Relaxed structures: RuB

In RuB, every Ru atom was replaced by Fe, Co or Ir. Each began in the structure of RuB, and the atoms and the lattice relaxed within its symmetry.

RuB (P-6m2), relaxed in SCAN (VASP):
{"group": "P-6m2", "cell": {"a": 2.839, "c": 2.835}, "sites": [["B", "1b", 0, 0, 0.5], ["Ru", "1e", "2/3", "1/3", 0]]}

FeB (P-6m2), relaxed in optB88-vdW (SIESTA):
{"group": "P-6m2", "cell": {"a": 2.663, "c": 2.704}, "sites": [["B", "1b", 0, 0, 0.5], ["Fe", "1e", "2/3", "1/3", 0]]}

CoB (P-6m2), relaxed in optB88-vdW (SIESTA):
{"group": "P-6m2", "cell": {"a": 2.783, "c": 2.532}, "sites": [["B", "1b", 0, 0, 0.5], ["Co", "1e", "2/3", "1/3", 0]]}

IrB (P-6m2), relaxed in LDA (VASP):
{"group": "P-6m2", "cell": {"a": 3.012, "c": 2.691}, "sites": [["B", "1b", 0, 0, 0.5], ["Ir", "1e", "2/3", "1/3", 0]]}

IrB (P-6m2), relaxed in optB88-vdW (SIESTA):
{"group": "P-6m2", "cell": {"a": 3.065, "c": 2.725}, "sites": [["B", "1b", 0, 0, 0.5], ["Ir", "1e", "2/3", "1/3", 0]]}

CoB (P-6m2), held on the lattice of RuB, spin-polarized, relaxed in LDA (VASP):
{"group": "P-6m2", "cell": {"a": 2.829, "c": 2.83}, "sites": [["B", "1b", 0, 0, 0.5], ["Co", "1e", "2/3", "1/3", 0]]}

CoB (P-6m2), held on the lattice of RuB, spin-polarized, relaxed in optB88-vdW (SIESTA):
{"group": "P-6m2", "cell": {"a": 2.88, "c": 2.869}, "sites": [["B", "1b", 0, 0, 0.5], ["Co", "1e", "2/3", "1/3", 0]]}
